Relaxed surfaces of AlBr2I (P3112)

Miller indices refer to the conventional cell with roughly a = 6.5 Å, c = 9.1 Å. A slab's termination, or an adsorbate's site, needn't be the most stable one. Unless it was free, the lattice is the bulk crystal's, which may come from another functional.

A (0001) slab (12 Al, 24 Br and 12 I atoms), relaxed in r2SCAN with the first 30 atoms held:
48
Lattice="6.6388 0 0 0 11.4988 0 0 0 32.5519" pbc="T T F"
Br 0 1.019 11.708
I 3.319 3.214 11.708
Br 0 5.081 11.708
Br 3.319 6.769 11.708
I 0 8.963 11.708
Br 3.319 10.83 11.708
Al 4.433 5.107 13.231
Al 1.113 10.856 13.231
I 2.196 1.268 14.753
Br 5.558 3.209 14.753
Br 2.437 5.24 14.753
I 5.515 7.017 14.753
Br 2.239 8.958 14.753
Br 5.756 10.989 14.753
Al 0 1.285 16.276
Al 3.319 7.035 16.276
I 4.443 1.268 17.799
Br 1.081 3.209 17.799
Br 4.202 5.24 17.799
I 1.124 7.017 17.799
Br 4.4 8.958 17.799
Br 0.883 10.989 17.799
Al 2.206 5.107 19.321
Al 5.526 10.856 19.321
Br 0 1.019 20.844
I 3.319 3.214 20.844
Br 0 5.081 20.844
Br 3.319 6.769 20.844
I 0 8.963 20.844
Br 3.319 10.83 20.844
Br 4.766 8.393 8.391
Br 1.418 10.262 8.414
I 4.683 0.596 8.495
Br 1.277 2.527 8.556
Br 4.776 4.628 8.562
I 1.418 6.348 8.564
Al 3.882 6.569 9.326
Al 6.44 10.949 9.844
Al 1.45 4.157 10.06
Al 1.869 9.906 22.492
Al 3.518 5.199 22.708
Al 6.076 0.82 23.225
I 1.902 0.599 23.988
Br 2.042 8.276 23.996
Br 5.183 10.377 23.99
Br 1.901 4.512 24.138
I 5.276 6.345 24.057
Br 5.192 2.643 24.161

A (0001) slab (6 Al, 12 Br and 6 I atoms), relaxed in r2SCAN with the first 12 atoms held:
24
Lattice="6.6388 0 0 -3.3194 5.7494 0 0 0 31.0292" pbc="T T F"
I 2.196 1.268 11.708
Br -1.081 3.209 11.708
Br 2.437 5.24 11.708
Al 0 1.285 13.231
I 4.443 1.268 14.753
Br 1.081 3.209 14.753
Br -2.437 5.24 14.753
Al 2.206 5.107 16.276
Br 0 1.019 17.799
I 3.319 3.214 17.799
Br 0 5.081 17.799
Al -2.206 5.107 19.321
Al 1.984 5.202 7.428
Br 0.042 1.064 8.641
I 3.329 3.167 8.586
Br -0.21 5.04 8.57
Al -2.197 5.028 10.26
Br -1.236 3.492 20.702
I 2.139 1.372 20.945
Br 2.315 5.246 21.02
Al 0.471 0.351 22.622
Br -0.362 2.088 23.893
Br -2.255 4.708 24.364
I 3.814 0.412 24.458

A (10-10) slab (12 Al, 24 Br and 12 I atoms), relaxed in r2SCAN with the first 24 atoms held:
48
Lattice="9.1359 0 0 0 13.2777 0 0 0 25.7965" pbc="T T F"
Br 7.613 1.081 10.966
I 4.568 3.319 10.961
Br 1.523 5.558 10.966
Br 7.613 7.72 10.966
I 4.568 9.958 10.961
Br 1.523 12.197 10.966
Al 0 0 12.889
I 1.523 2.196 12.907
I 7.613 4.443 12.907
Al 0 6.639 12.889
I 1.523 8.835 12.907
I 7.613 11.082 12.907
Br 4.568 0 13.155
Br 4.568 6.639 13.155
Br 7.613 0.883 14.685
Br 1.523 5.756 14.685
Br 7.613 7.522 14.685
Br 1.523 12.395 14.685
Al 3.045 1.113 14.818
Br 4.568 3.319 14.843
Al 6.091 5.526 14.818
Al 3.045 7.752 14.818
Br 4.568 9.958 14.843
Al 6.091 12.164 14.818
I 8.139 8.006 6.215
I 0.997 11.911 6.215
Br 4.568 9.958 7.313
Al 0 9.958 7.38
Br 4.568 3.319 7.605
Br 1.316 2.266 8.64
Br 7.82 4.373 8.64
Br 5.076 6.748 8.609
Br 4.06 13.169 8.609
Br 1.618 9.184 8.935
Br 7.518 10.733 8.935
Al 5.947 8.79 9.12
Al 3.188 11.127 9.12
Al 6.489 2.786 9.431
Al 2.647 3.853 9.431
Br 1.785 2.1 16.524
Br 7.351 4.539 16.524
I 4.482 6.71 16.737
Br 1.758 9.087 16.675
Br 7.378 10.829 16.675
I 4.654 13.206 16.737
Al 0 9.958 18.088
I 8.085 8.07 19.288
I 1.051 11.846 19.288
